Relaxed point defects in LiInP2Se6 (P-31c)

Each is one defect in a periodic cell, named by the atoms that it adds and removes. Nearby atoms may have rearranged, and its site needn't be the most stable one. Unless it was free, the lattice is the bulk crystal's, which may come from another functional.

One In vacancy (In5Li6P12Se36, charge +1), loosely relaxed in r2SCAN+rVV10:
59
Lattice="9.6317 5.5609 0 0 11.1217 0 0 0 13.4423" pbc="T T T"
Se 1.095 2.102 1.51
Se 4.332 3.71 1.603
Se 1.021 5.713 1.642
Se 4.311 7.471 1.586
Se 7.563 9.314 1.611
Se 4.268 11.088 1.605
Se 7.435 12.978 1.624
Se 7.64 5.396 1.746
Se 1.124 9.385 1.722
P 0.03 3.832 2.223
P 3.234 9.261 2.243
P 6.438 14.811 2.266
Li 3.007 1.775 3.333
In 3.244 5.599 3.321
Li 6.637 7.31 3.342
In 6.401 11.109 3.379
Li 9.62 13.195 3.385
P 0.03 3.776 4.455
P 3.26 9.284 4.467
P 6.365 14.772 4.499
Se 8.706 7.506 5.036
Se 2.093 11.03 5.015
Se 2.128 3.771 5.081
Se 5.373 5.497 5.112
Se 2.214 7.463 5.096
Se 5.356 9.23 5.112
Se 8.602 11.163 5.103
Se 5.244 12.971 5.091
Se 8.402 14.709 5.209
Se 1.11 1.853 8.323
Se 1.05 5.584 8.319
Se 7.469 5.594 8.324
Se 4.322 7.433 8.337
Se 1.049 9.215 8.337
Se 4.245 11.146 8.332
Se 7.529 12.964 8.324
Se 4.271 3.656 8.35
Se 7.486 9.218 8.367
P 6.418 7.399 8.968
P 3.201 12.963 8.959
P 9.628 12.954 8.953
In 3.214 5.554 10.065
Li 9.63 9.238 10.088
Li 3.201 9.264 10.089
In 6.397 11.104 10.075
Li 6.419 14.817 10.075
In 9.622 16.674 10.073
P 6.415 7.402 11.201
P 3.203 12.968 11.197
P 9.626 12.965 11.191
Se 2.152 3.661 11.82
Se 5.373 5.572 11.806
Se 2.092 7.389 11.813
Se 8.51 7.372 11.843
Se 5.363 9.208 11.845
Se 2.15 11.148 11.818
Se 8.572 11.137 11.796
Se 5.303 12.953 11.816
Se 8.575 14.766 11.837

One In vacancy (In5Li6P12Se36, charge -1), relaxed in r2SCAN+rVV10:
59
Lattice="9.6317 5.5609 0 0 11.1217 0 0 0 13.4423" pbc="T T T"
Se 1.098 2.029 1.607
Se 4.311 3.662 1.629
Se 7.593 5.411 1.628
Se 4.357 7.449 1.643
Se 1.13 9.246 1.645
Se 7.566 9.302 1.601
Se 7.432 12.976 1.62
Se 1.034 5.664 1.663
Se 4.234 11.062 1.655
P 0.032 3.776 2.241
P 6.445 14.826 2.233
P 3.198 9.212 2.254
In 3.223 5.559 3.335
Li 6.593 7.327 3.316
Li 3.055 1.771 3.403
In 6.402 11.105 3.377
Li 9.628 13.174 3.391
P 3.232 9.269 4.487
P 9.598 9.328 4.476
P 6.448 14.826 4.467
Se 2.076 3.739 5.105
Se 5.366 5.509 5.069
Se 2.191 7.436 5.098
Se 8.57 7.539 5.059
Se 5.367 9.204 5.085
Se 2.096 10.981 5.078
Se 8.596 11.188 5.069
Se 5.319 13.022 5.073
Se 8.503 14.912 5.108
Se 1.11 1.867 8.328
Se 4.272 3.66 8.345
Se 1.039 5.597 8.32
Se 7.469 5.608 8.323
Se 4.326 7.435 8.331
Se 1.051 9.227 8.345
Se 4.258 11.156 8.335
Se 7.523 12.99 8.342
Se 7.484 9.235 8.372
P 6.42 7.413 8.968
P 3.204 12.966 8.959
P 9.622 12.966 8.957
Li 0.001 3.698 10.085
In 3.208 5.556 10.06
Li 3.205 9.269 10.079
In 6.415 11.115 10.085
Li 6.424 14.827 10.082
In 9.625 16.674 10.075
P 3.205 1.856 11.195
P 0.004 7.41 11.191
P 6.419 7.41 11.204
Se 2.157 3.67 11.819
Se 5.375 5.576 11.797
Se 2.107 7.399 11.799
Se 8.518 7.391 11.83
Se 5.361 9.212 11.844
Se 2.162 11.149 11.813
Se 8.595 11.14 11.805
Se 5.302 12.96 11.823
Se 8.583 14.772 11.839

One In vacancy (In5Li6P12Se36, charge -3), relaxed in r2SCAN+rVV10:
59
Lattice="9.6317 5.5609 0 0 11.1217 0 0 0 13.4423" pbc="T T T"
Se 1.03 1.964 1.553
Se 7.494 5.467 1.619
Se 1.153 9.32 1.608
Se 7.558 9.318 1.637
Se 7.426 13.004 1.629
Se 4.277 3.642 1.657
Se 0.989 5.664 1.689
Se 4.382 7.465 1.654
Se 4.273 11.074 1.661
P 0.048 3.725 2.229
P 6.411 3.739 2.234
P 3.185 9.242 2.239
In 3.219 5.585 3.302
Li 3.05 1.772 3.361
Li 6.59 7.318 3.362
In 6.419 11.112 3.412
Li 9.628 13.172 3.364
P 3.239 9.314 4.488
P 9.606 9.269 4.478
P 6.442 14.796 4.481
Se 5.249 13.007 5.032
Se 2.094 3.755 5.075
Se 5.349 5.49 5.078
Se 2.194 7.458 5.067
Se 8.666 7.458 5.087
Se 5.383 9.151 5.051
Se 2.176 11.037 5.144
Se 8.626 11.164 5.065
Se 8.463 14.834 5.143
Se 1.12 1.867 8.32
Se 4.278 3.659 8.34
Se 1.044 5.603 8.317
Se 7.471 5.605 8.318
Se 4.328 7.438 8.321
Se 1.053 9.227 8.334
Se 4.271 11.155 8.34
Se 7.525 12.986 8.341
Se 7.485 9.232 8.358
P 6.421 7.412 8.962
P 3.213 12.965 8.96
P 9.623 12.97 8.959
Li 0.001 3.701 10.08
In 3.211 5.558 10.064
Li 3.207 9.268 10.081
In 6.422 11.119 10.089
Li 6.425 14.827 10.084
In 9.63 16.679 10.075
P 3.208 1.861 11.197
P 0.005 7.417 11.197
P 6.419 7.411 11.2
Se 2.155 3.674 11.82
Se 5.374 5.579 11.8
Se 2.105 7.4 11.812
Se 8.515 7.396 11.835
Se 5.364 9.215 11.845
Se 8.601 11.144 11.816
Se 2.165 11.153 11.819
Se 5.302 12.969 11.834
Se 8.579 14.778 11.845

One In vacancy (In5Li6P12Se36, charge -2, atomic moments summing to 0.6 μB), relaxed in r2SCAN+rVV10:
59
Lattice="9.6317 5.5609 0 0 11.1217 0 0 0 13.4423" pbc="T T T"
Se 1.057 1.995 1.583
Se 4.287 3.662 1.645
Se 7.523 5.446 1.632
Se 1.15 9.294 1.631
Se 7.562 9.31 1.622
Se 7.429 12.99 1.626
Se 1.011 5.666 1.666
Se 4.365 7.454 1.651
Se 4.258 11.074 1.652
P 6.42 3.718 2.236
P 0.039 3.758 2.236
P 3.199 9.233 2.246
In 3.214 5.581 3.32
Li 6.585 7.323 3.345
Li 3.055 1.77 3.373
In 6.408 11.106 3.399
Li 9.629 13.168 3.368
P 3.245 9.292 4.486
P 9.607 9.297 4.476
P 6.433 14.808 4.474
Se 5.27 13.012 5.048
Se 2.092 3.746 5.085
Se 5.351 5.497 5.077
Se 2.186 7.456 5.081
Se 8.629 7.493 5.065
Se 5.382 9.168 5.069
Se 2.153 11.015 5.112
Se 8.611 11.174 5.059
Se 8.471 14.853 5.123
Se 1.118 1.863 8.324
Se 4.277 3.659 8.342
Se 1.043 5.6 8.319
Se 7.472 5.607 8.322
Se 4.328 7.434 8.327
Se 1.049 9.227 8.34
Se 4.27 11.154 8.343
Se 7.524 12.984 8.348
Se 7.485 9.235 8.366
P 6.422 7.414 8.964
P 3.212 12.965 8.96
P 9.624 12.967 8.959
Li 0.002 3.7 10.08
In 3.21 5.556 10.06
Li 3.206 9.269 10.08
In 6.42 11.115 10.094
Li 6.425 14.827 10.083
In 9.628 16.676 10.075
P 3.209 1.86 11.196
P 0.007 7.414 11.196
P 6.42 7.411 11.201
Se 2.154 3.671 11.818
Se 5.373 5.579 11.795
Se 2.109 7.4 11.805
Se 8.517 7.392 11.831
Se 5.361 9.212 11.846
Se 8.6 11.143 11.812
Se 2.164 11.154 11.816
Se 5.303 12.965 11.831
Se 8.582 14.775 11.843

One P vacancy (In6Li6P11Se36, charge +1), loosely relaxed in r2SCAN+rVV10:
59
Lattice="9.6317 5.5609 0 0 11.1217 0 0 0 13.4423" pbc="T T T"
Se 1.133 5.582 1.546
Se 4.198 7.441 1.543
Se 7.472 9.359 1.546
Se 4.343 3.732 1.633
Se 1.116 9.421 1.599
Se 4.344 11.055 1.587
Se 7.492 13.011 1.617
Se 7.513 5.533 1.712
Se 0.085 3.551 2.021
P 3.234 9.282 2.223
P 6.444 14.804 2.269
Li 0.04 7.406 3.22
Li 6.38 7.452 3.23
In 3.241 5.582 3.373
In 6.459 11.106 3.392
Li 3.44 12.894 3.365
In 9.569 16.406 3.572
P 0.052 3.639 4.434
P 3.229 9.255 4.461
P 6.399 14.786 4.51
Se 2.147 3.591 5
Se 8.551 7.419 4.984
Se 5.382 5.486 5.141
Se 2.12 7.461 5.064
Se 5.314 9.219 5.101
Se 8.68 11.008 5.058
Se 2.197 11.099 5.059
Se 5.376 12.95 5.133
Se 8.48 14.654 5.222
Se 1.116 1.841 8.341
Se 1.081 5.58 8.344
Se 7.49 5.581 8.344
Se 4.331 7.393 8.342
Se 1.067 9.214 8.347
Se 4.267 11.141 8.33
Se 7.548 12.943 8.329
Se 4.265 3.654 8.352
Se 7.489 9.204 8.354
P 0.013 7.388 8.955
P 6.427 7.385 8.968
P 3.213 12.95 8.963
Li 0.016 3.691 10.071
In 3.224 5.535 10.104
Li 3.216 9.246 10.061
In 0.014 11.094 10.086
In 6.422 11.086 10.073
Li 6.425 14.804 10.059
P 0.002 7.397 11.19
P 6.435 7.392 11.205
P 3.227 12.952 11.197
Se 5.398 5.557 11.815
Se 2.1 7.395 11.815
Se 8.537 7.387 11.82
Se 5.361 9.193 11.827
Se 2.18 11.125 11.807
Se 8.596 11.123 11.793
Se 5.329 12.94 11.809
Se 8.569 14.76 11.823
Se 2.162 3.626 11.853

One P vacancy (In6Li6P11Se36, charge -1), relaxed in r2SCAN+rVV10:
59
Lattice="9.6317 5.5609 0 0 11.1217 0 0 0 13.4423" pbc="T T T"
Se 0.69 5.77 1.52
Se 4.248 3.72 1.588
Se 4.196 7.415 1.637
Se 7.43 13.145 1.584
Se 7.424 5.623 1.66
Se 1.156 9.356 1.658
Se 4.423 11.037 1.708
Se 8.48 9.812 1.777
Se 1.07 2.024 2.174
P 6.343 3.794 2.219
P 3.246 9.287 2.305
In 2.962 5.497 3.264
Li 9.604 12.965 3.443
In 9.628 16.662 3.441
Li 6.221 7.216 3.498
In 6.614 11.191 3.462
Li 3.243 12.912 3.496
P 0.011 3.425 3.836
P 6.357 3.723 4.462
P 3.25 9.253 4.54
Se 8.455 7.465 4.942
Se 1.972 3.719 4.986
Se 8.757 10.895 4.983
Se 5.229 5.465 5.123
Se 2.162 7.432 5.107
Se 5.375 9.206 5.087
Se 5.352 13.001 5.087
Se 8.461 14.769 5.092
Se 2.188 11.02 5.233
Se 1.104 1.866 8.316
Se 4.254 3.667 8.339
Se 1.05 5.6 8.319
Se 7.469 5.608 8.315
Se 4.316 7.431 8.339
Se 1.05 9.229 8.344
Se 7.479 9.228 8.333
Se 4.259 11.161 8.334
Se 7.533 12.981 8.307
P 3.197 1.848 8.956
P 6.416 7.415 8.955
P 9.624 12.967 8.95
Li 6.414 3.703 10.06
In 3.19 5.553 10.074
In 9.624 5.559 10.072
Li 3.208 9.273 10.082
Li 9.626 9.263 10.057
In 6.415 11.117 10.055
P 3.199 1.86 11.191
P 6.423 7.416 11.19
P 9.623 12.979 11.184
Se 2.128 3.652 11.84
Se 5.372 5.584 11.79
Se 2.088 7.412 11.806
Se 8.519 7.408 11.821
Se 5.377 9.22 11.845
Se 8.572 11.139 11.766
Se 2.161 11.153 11.812
Se 5.3 12.964 11.804
Se 8.569 14.783 11.826

One P vacancy (In6Li6P11Se36, charge -3), loosely relaxed in r2SCAN+rVV10:
59
Lattice="9.6317 5.5609 0 0 11.1217 0 0 0 13.4423" pbc="T T T"
Se 4.313 3.71 1.521
Se 7.498 13.027 1.513
Se 7.439 5.541 1.551
Se 4.29 7.513 1.687
Se 1.118 9.283 1.727
Se 4.217 11.134 1.744
Se 0.978 2.04 1.874
Se 0.973 5.402 1.851
Se 7.696 9.244 1.884
P 6.412 14.819 2.116
P 3.212 9.289 2.355
In 3.107 5.528 3.345
Li 0.012 7.334 3.347
In 6.524 11.061 3.347
Li 3.128 1.916 3.364
In 9.611 5.693 3.376
Li 6.503 7.459 3.371
P 9.624 9.26 3.358
P 6.412 3.702 4.362
P 3.22 9.29 4.6
Se 1.938 3.721 4.833
Se 8.688 10.959 4.809
Se 8.639 7.586 4.885
Se 5.386 5.52 5.004
Se 5.33 13.024 4.972
Se 8.497 14.782 5.013
Se 2.145 7.474 5.167
Se 5.32 9.241 5.189
Se 2.161 11.096 5.204
Se 1.111 1.883 8.312
Se 4.261 3.667 8.34
Se 1.038 5.597 8.309
Se 7.471 5.609 8.316
Se 4.323 7.421 8.334
Se 7.492 9.226 8.334
Se 4.271 11.171 8.332
Se 7.535 12.99 8.321
Se 1.05 9.235 8.351
P 3.201 1.851 8.962
P 6.421 7.415 8.961
P 9.628 12.967 8.96
Li 0.001 3.705 10.084
Li 6.416 3.708 10.08
In 3.189 5.549 10.08
In 9.63 5.579 10.075
Li 3.211 9.268 10.083
In 6.434 11.112 10.077
P 3.205 1.861 11.2
P 6.424 7.42 11.2
P 9.624 12.974 11.2
Se 5.366 5.595 11.81
Se 2.087 7.401 11.835
Se 8.518 7.413 11.843
Se 5.37 9.223 11.846
Se 2.168 11.149 11.817
Se 8.594 11.139 11.825
Se 5.306 12.954 11.823
Se 8.582 14.792 11.83
Se 2.141 3.654 11.86

One P vacancy (In6Li6P11Se36, charge -2, atomic moments summing to 0.6 μB), loosely relaxed in r2SCAN+rVV10:
59
Lattice="9.6317 5.5609 0 0 11.1217 0 0 0 13.4423" pbc="T T T"
Se 0.606 5.678 1.546
Se 7.416 13.167 1.536
Se 4.246 3.721 1.585
Se 7.418 5.66 1.647
Se 8.277 9.822 1.602
Se 4.163 7.371 1.681
Se 1.129 9.306 1.693
Se 4.386 11.009 1.719
Se 1.098 2.024 2.086
P 6.352 3.816 2.193
P 3.226 9.257 2.314
In 2.896 5.423 3.308
In 0.033 0.061 3.394
In 6.679 11.128 3.409
Li 9.577 12.943 3.443
Li 6.294 7.228 3.535
Li 3.225 12.931 3.454
P 0.083 3.485 3.934
P 6.374 3.716 4.431
P 3.247 9.231 4.548
Se 8.526 7.453 5.002
Se 5.379 12.975 5.016
Se 2.052 3.665 5.112
Se 5.243 5.448 5.107
Se 2.136 7.419 5.117
Se 5.373 9.187 5.095
Se 8.736 10.956 5.066
Se 8.474 14.803 5.052
Se 2.202 11.011 5.232
Se 1.116 1.877 8.315
Se 1.048 5.601 8.317
Se 7.469 5.611 8.307
Se 4.318 7.435 8.331
Se 1.045 9.237 8.32
Se 7.472 9.237 8.336
Se 4.272 11.166 8.344
Se 7.53 12.993 8.31
Se 4.268 3.667 8.355
P 9.625 12.975 8.94
P 3.206 1.851 8.967
P 6.416 7.416 8.952
In 3.188 5.561 10.075
In 9.631 5.572 10.058
Li 3.205 9.279 10.072
Li 9.619 9.275 10.069
In 6.429 11.129 10.08
Li 6.423 14.826 10.068
P 3.197 1.864 11.204
P 6.422 7.416 11.189
P 9.63 12.995 11.172
Se 2.128 3.662 11.845
Se 5.375 5.582 11.79
Se 2.094 7.426 11.801
Se 8.518 7.413 11.818
Se 5.374 9.216 11.846
Se 2.157 11.155 11.815
Se 8.577 11.171 11.797
Se 5.293 12.968 11.83
Se 8.583 14.805 11.811

One Se vacancy (In6Li6P12Se35, charge -2), loosely relaxed in r2SCAN+rVV10:
59
Lattice="9.6317 5.5609 0 0 11.1217 0 0 0 13.4423" pbc="T T T"
Se 7.259 5.469 1.476
Se 1.211 9.045 1.546
Se 7.428 12.993 1.579
Se 4.141 3.544 1.674
Se 0.935 5.668 1.734
Se 4.438 7.465 1.703
Se 7.569 9.218 1.689
Se 4.166 11.099 1.756
P 0.101 3.609 2.192
P 6.305 3.66 2.161
P 3.216 9.196 2.298
In 0.204 0.373 2.947
In 3.158 5.568 3.272
Li 6.529 7.363 3.44
In 6.46 11.058 3.357
Li 9.6 13.053 3.425
Li 3.267 12.862 3.648
P 9.605 9.308 4.426
P 6.457 14.846 4.392
P 3.231 9.248 4.547
Se 8.549 15.001 4.908
Se 5.332 5.489 5.034
Se 2.081 3.739 5.083
Se 2.199 7.402 5.118
Se 5.353 9.209 5.123
Se 8.6 11.165 5.074
Se 5.458 13.002 5.104
Se 8.586 7.572 5.232
Se 2.177 10.987 5.261
Se 1.125 1.872 8.321
Se 1.031 5.6 8.316
Se 7.463 5.616 8.319
Se 4.327 7.442 8.31
Se 1.051 9.227 8.333
Se 7.527 13.011 8.348
Se 4.283 3.664 8.356
Se 7.48 9.254 8.377
Se 4.28 11.172 8.354
P 6.416 7.427 8.96
P 3.212 12.973 8.976
P 9.623 12.971 8.964
In 3.193 5.563 10.041
In 9.63 5.559 10.06
Li 3.203 9.272 10.072
Li 9.627 9.268 10.073
In 6.42 11.128 10.109
Li 6.424 14.828 10.094
P 3.197 1.865 11.212
P 0.01 7.412 11.2
P 6.403 7.417 11.199
Se 2.122 3.66 11.839
Se 5.35 5.581 11.772
Se 2.116 7.387 11.795
Se 8.509 7.401 11.814
Se 5.349 9.216 11.849
Se 8.601 11.144 11.82
Se 2.147 11.159 11.828
Se 8.596 14.783 11.844
Se 5.29 12.963 11.854

One Se vacancy (In6Li6P12Se35, charge -4), relaxed in r2SCAN+rVV10:
59
Lattice="9.6317 5.5609 0 0 11.1217 0 0 0 13.4423" pbc="T T T"
Se 7.261 5.438 1.455
Se 1.226 9.023 1.542
Se 4.156 3.505 1.641
Se 7.443 12.957 1.641
Se 0.893 5.679 1.707
Se 4.451 7.47 1.678
Se 7.51 9.248 1.749
Se 4.166 11.106 1.794
P 0.054 3.626 2.181
P 6.308 14.758 2.159
P 3.227 9.191 2.302
In 0.228 0.38 2.904
In 3.147 5.55 3.195
Li 6.53 7.362 3.446
In 6.443 11.073 3.43
Li 9.602 13.045 3.455
Li 3.259 12.833 3.665
P 6.44 3.731 4.389
P 9.608 9.303 4.414
P 3.225 9.219 4.55
Se 8.53 15.018 4.913
Se 2.099 3.729 5.019
Se 5.291 5.499 4.97
Se 2.201 7.357 5.078
Se 8.617 11.15 5.109
Se 5.439 13.024 5.14
Se 8.595 7.563 5.216
Se 5.338 9.197 5.156
Se 2.161 10.95 5.267
Se 1.279 2.022 8.247
Se 7.167 5.633 8.161
Se 1.096 9.03 8.214
Se 4.512 3.706 8.417
Se 0.991 5.423 8.357
Se 4.199 7.638 8.401
Se 7.468 9.229 8.406
Se 4.31 11.212 8.389
Se 7.55 12.945 8.367
P 0.032 7.323 8.944
P 3.289 1.932 8.985
P 6.326 7.442 8.956
In 3.223 5.577 9.961
Li 0.037 3.577 10.073
In 9.577 5.586 10.057
Li 3.068 9.373 10.085
Li 6.551 14.876 10.097
In 6.439 11.119 10.182
P 6.356 7.502 11.216
P 9.622 12.879 11.188
P 3.298 13.013 11.227
Se 2.205 3.699 11.809
Se 5.359 5.625 11.75
Se 2.104 7.368 11.753
Se 5.151 9.26 11.785
Se 8.699 10.935 11.753
Se 5.432 13.116 11.804
Se 2.319 11.248 11.946
Se 8.528 14.568 11.93
Se 8.359 7.643 11.983

One Se vacancy (In6Li6P12Se35, charge -1, atomic moments summing to 0.6 μB), relaxed in r2SCAN+rVV10:
59
Lattice="9.6317 5.5609 0 0 11.1217 0 0 0 13.4423" pbc="T T T"
Se 4.215 3.616 1.64
Se 7.336 5.525 1.559
Se 1.155 9.194 1.599
Se 7.477 13.025 1.581
Se 0.977 5.585 1.697
Se 4.353 7.487 1.656
Se 7.585 9.213 1.662
Se 4.201 11.124 1.704
P 0.113 3.548 2.185
P 6.353 3.682 2.184
P 3.215 9.255 2.279
In 0.029 0.138 3.237
In 3.163 5.574 3.29
In 6.484 11.073 3.311
Li 6.464 7.41 3.418
Li 9.623 13.002 3.414
Li 3.309 12.904 3.589
P -0.001 3.724 4.399
P 6.429 3.721 4.418
P 3.232 9.274 4.519
Se 8.528 14.91 5.005
Se 2.095 3.723 5.076
Se 5.337 5.502 5.059
Se 2.184 7.439 5.106
Se 5.337 9.262 5.119
Se 8.6 11.104 5.075
Se 5.454 12.989 5.092
Se 8.58 7.522 5.163
Se 2.171 11.052 5.177
Se 1.116 1.873 8.332
Se 1.04 5.601 8.325
Se 7.459 5.603 8.323
Se 4.323 7.434 8.328
Se 1.057 9.23 8.345
Se 4.263 11.168 8.335
Se 7.533 13.001 8.335
Se 4.272 3.671 8.358
Se 7.477 9.238 8.363
P 3.208 1.852 8.969
P 6.415 7.415 8.964
P 9.627 12.972 8.963
Li 6.419 3.705 10.087
In 3.195 5.56 10.069
In 9.624 5.558 10.066
Li 3.204 9.271 10.079
Li 9.629 9.269 10.078
In 6.415 11.124 10.081
P 3.204 1.857 11.204
P 0.002 7.416 11.198
P 6.414 7.418 11.2
Se 2.135 3.651 11.848
Se 5.361 5.586 11.792
Se 2.102 7.398 11.813
Se 8.518 7.405 11.816
Se 5.359 9.222 11.838
Se 8.587 11.148 11.806
Se 2.15 11.156 11.816
Se 5.303 12.962 11.83
Se 8.581 14.783 11.835

One Se vacancy (In6Li6P12Se35, charge -3, atomic moments summing to 0.7 μB), relaxed in r2SCAN+rVV10:
59
Lattice="9.6317 5.5609 0 0 11.1217 0 0 0 13.4423" pbc="T T T"
Se 7.256 5.453 1.469
Se 1.216 9.019 1.554
Se 7.442 12.975 1.613
Se 4.151 3.521 1.663
Se 0.903 5.674 1.727
Se 4.449 7.467 1.696
Se 7.541 9.223 1.72
Se 4.154 11.103 1.775
P 0.079 3.611 2.187
P 6.308 3.647 2.165
P 3.219 9.189 2.304
In 0.223 0.379 2.909
In 3.148 5.557 3.233
In 6.446 11.065 3.382
Li 6.532 7.363 3.458
Li 9.602 13.043 3.464
Li 3.255 12.841 3.667
P 6.449 3.728 4.395
P 9.609 9.301 4.42
P 3.227 9.232 4.552
Se 8.539 15.015 4.914
Se 5.305 5.491 5.007
Se 2.092 3.731 5.056
Se 2.202 7.376 5.105
Se 5.343 9.212 5.144
Se 8.597 11.143 5.095
Se 5.451 13.01 5.12
Se 8.598 7.559 5.22
Se 2.156 10.962 5.261
Se 1.2 1.955 8.295
Se 1.016 5.509 8.33
Se 7.324 5.625 8.262
Se 1.073 9.134 8.277
Se 4.409 3.688 8.389
Se 4.255 7.548 8.355
Se 7.467 9.241 8.381
Se 4.292 11.198 8.365
Se 7.546 12.988 8.353
P 0.019 7.368 8.95
P 3.252 1.898 8.981
P 6.366 7.436 8.96
In 3.21 5.571 9.997
Li 0.018 3.66 10.064
In 9.613 5.569 10.05
Li 3.147 9.323 10.083
In 6.433 11.126 10.13
Li 6.472 14.847 10.108
P 3.254 1.878 11.219
P 6.379 7.469 11.204
P 9.63 12.926 11.188
Se 2.164 3.674 11.824
Se 5.345 5.62 11.765
Se 2.108 7.376 11.771
Se 5.252 9.252 11.813
Se 8.648 11.038 11.777
Se 5.372 13.035 11.825
Se 8.443 7.505 11.869
Se 2.225 11.211 11.877
Se 8.562 14.682 11.868

One interstitial In atom (In7Li6P12Se36, charge +1), relaxed in r2SCAN+rVV10:
61
Lattice="9.6317 5.5609 0 0 11.1217 0 0 0 13.4423" pbc="T T T"
Se 4.319 3.679 1.696
Se 1.014 5.576 1.722
Se 4.301 7.466 1.686
Se 7.555 9.235 1.684
Se 4.197 11.117 1.703
Se 7.504 13.071 1.674
Se 1.173 1.957 1.869
Se 7.358 5.629 1.909
Se 1.109 9.121 1.887
P 6.393 3.7 2.362
P 3.245 9.25 2.356
P 9.63 9.309 2.362
In 3.213 5.553 3.408
In 6.426 11.129 3.395
Li 6.373 7.459 3.578
In 0.003 11.11 3.624
Li 9.617 12.908 3.595
Li 3.262 12.983 3.571
P 3.249 9.251 4.58
P 9.619 9.309 4.582
P 6.394 14.81 4.585
Se 2.082 3.736 5.194
Se 5.332 5.495 5.202
Se 2.205 7.424 5.187
Se 8.556 7.49 5.207
Se 5.34 9.288 5.192
Se 2.208 11.068 5.229
Se 8.536 11.1 5.213
Se 5.373 12.97 5.183
Se 8.488 14.778 5.236
Se 1.144 1.898 8.202
Se 4.269 3.711 8.247
Se 1.099 5.589 8.228
Se 7.424 5.614 8.206
Se 4.291 7.389 8.245
Se 1.081 9.192 8.225
Se 7.432 9.255 8.245
Se 4.301 11.192 8.24
Se 7.547 12.944 8.241
P 3.239 1.878 8.851
P 0.01 7.377 8.853
P 6.383 7.432 8.855
Li 0.017 3.773 9.839
In 9.629 5.568 9.812
Li 6.374 3.699 9.864
Li 3.261 9.22 9.86
In 3.211 5.547 10.041
In 6.424 11.123 10.029
P 0 7.375 11.073
P 6.389 7.432 11.079
P 3.239 12.986 11.075
Se 8.526 7.56 11.547
Se 2.276 11.055 11.526
Se 8.459 14.727 11.57
Se 5.438 5.565 11.733
Se 2.076 7.442 11.749
Se 8.623 11.104 11.714
Se 5.315 12.998 11.736
Se 2.125 3.613 11.764
Se 5.331 9.214 11.752
In 0 0 13.441

One interstitial In atom (In7Li6P12Se36, charge +3), relaxed in r2SCAN+rVV10:
61
Lattice="9.6317 5.5609 0 0 11.1217 0 0 0 13.4423" pbc="T T T"
Se 7.509 13.015 1.545
Se 4.358 3.75 1.574
Se 1.068 5.493 1.589
Se 4.218 7.456 1.563
Se 7.518 9.269 1.559
Se 4.254 11.111 1.579
Se 1.092 1.847 1.738
Se 7.497 5.588 1.761
Se 1.056 9.288 1.763
P 3.263 9.285 2.229
P 9.585 9.289 2.22
P 6.434 14.773 2.222
In 3.213 5.545 3.371
Li 6.369 7.505 3.398
In 6.426 11.127 3.367
Li 9.577 12.88 3.388
Li 3.315 12.968 3.389
In 0.006 11.122 3.724
P 0 3.716 4.464
P 3.228 9.264 4.473
P 6.427 14.827 4.466
Se 2.133 7.456 5.049
Se 2.102 3.65 5.065
Se 5.391 5.529 5.07
Se 8.496 7.523 5.14
Se 5.321 9.251 5.101
Se 8.591 11.088 5.09
Se 5.357 13.016 5.071
Se 2.261 11.095 5.174
Se 8.507 14.72 5.162
Se 1.126 1.962 8.274
Se 1.042 5.593 8.347
Se 7.371 5.586 8.261
Se 4.312 7.432 8.336
Se 1.14 9.157 8.295
Se 4.276 3.664 8.364
Se 7.501 9.225 8.385
Se 4.241 11.152 8.366
Se 7.531 13.032 8.37
P 3.206 1.854 8.97
P 0.001 7.405 8.972
P 6.405 7.418 8.963
In 9.627 5.558 9.711
Li 6.318 3.712 10.048
Li 0.055 3.8 10.049
Li 3.26 9.173 10.044
In 3.208 5.554 10.069
In 6.42 11.136 10.063
P 3.2 1.909 11.214
P 0.049 7.393 11.215
P 6.371 7.397 11.207
Se 8.578 7.393 11.672
Se 2.137 11.095 11.676
Se 8.543 14.836 11.697
Se 8.565 11.19 11.847
Se 2.125 3.667 11.891
Se 5.38 5.572 11.857
Se 2.117 7.413 11.876
Se 5.417 9.227 11.873
Se 5.278 12.931 11.861
In 0.002 0.002 13.439

One interstitial In atom (In7Li6P12Se36, charge -1), loosely relaxed in r2SCAN+rVV10:
61
Lattice="9.6317 5.5609 0 0 11.1217 0 0 0 13.4423" pbc="T T T"
In 0.007 11.098 0.449
Se 1.327 8.709 1.511
Se 1.342 2.263 1.685
Se 7.019 5.63 1.735
Se 7.573 9.22 1.677
Se 4.119 11.152 1.704
Se 7.436 13.088 1.687
Se 4.161 3.521 1.752
Se 0.892 5.804 1.781
Se 4.565 7.51 1.766
P 6.267 3.718 2.336
P 0.024 3.835 2.324
P 3.273 9.203 2.28
In 3.197 5.597 3.269
In 6.389 11.124 3.362
In 0.072 11.09 3.493
Li 9.564 13.036 3.611
Li 3.141 1.84 3.652
Li 6.463 7.387 3.675
P 3.233 9.276 4.536
P 9.589 9.321 4.548
P 6.359 14.791 4.565
Se 2.204 7.433 5.122
Se 5.347 9.254 5.128
Se 5.295 12.953 5.146
Se 2.053 3.814 5.159
Se 5.264 5.465 5.171
Se 8.599 7.517 5.229
Se 8.513 11.142 5.16
Se 2.277 11.045 5.341
Se 8.402 14.787 5.265
Se 1.165 1.86 8.222
Se 4.307 3.659 8.238
Se 1.059 5.58 8.184
Se 7.462 5.614 8.232
Se 4.323 7.421 8.223
Se 1.066 9.208 8.24
Se 7.448 9.261 8.272
Se 4.331 11.158 8.279
Se 7.538 12.96 8.271
P 0.01 7.377 8.854
P 6.41 7.431 8.868
P 3.257 12.964 8.875
Li 0.017 3.735 9.861
Li 3.251 9.244 9.894
In 0.012 11.121 9.916
Li 6.429 14.832 9.922
In 3.221 5.531 9.951
In 6.44 11.139 10.068
P 0.033 7.36 11.074
P 6.409 7.416 11.093
P 3.24 12.984 11.101
Se 8.526 7.489 11.635
Se 2.239 11.098 11.628
Se 2.133 3.645 11.711
Se 5.414 5.551 11.693
Se 2.135 7.387 11.675
Se 8.658 11.091 11.735
Se 8.576 14.729 11.677
Se 5.359 9.2 11.771
Se 5.308 13.018 11.788
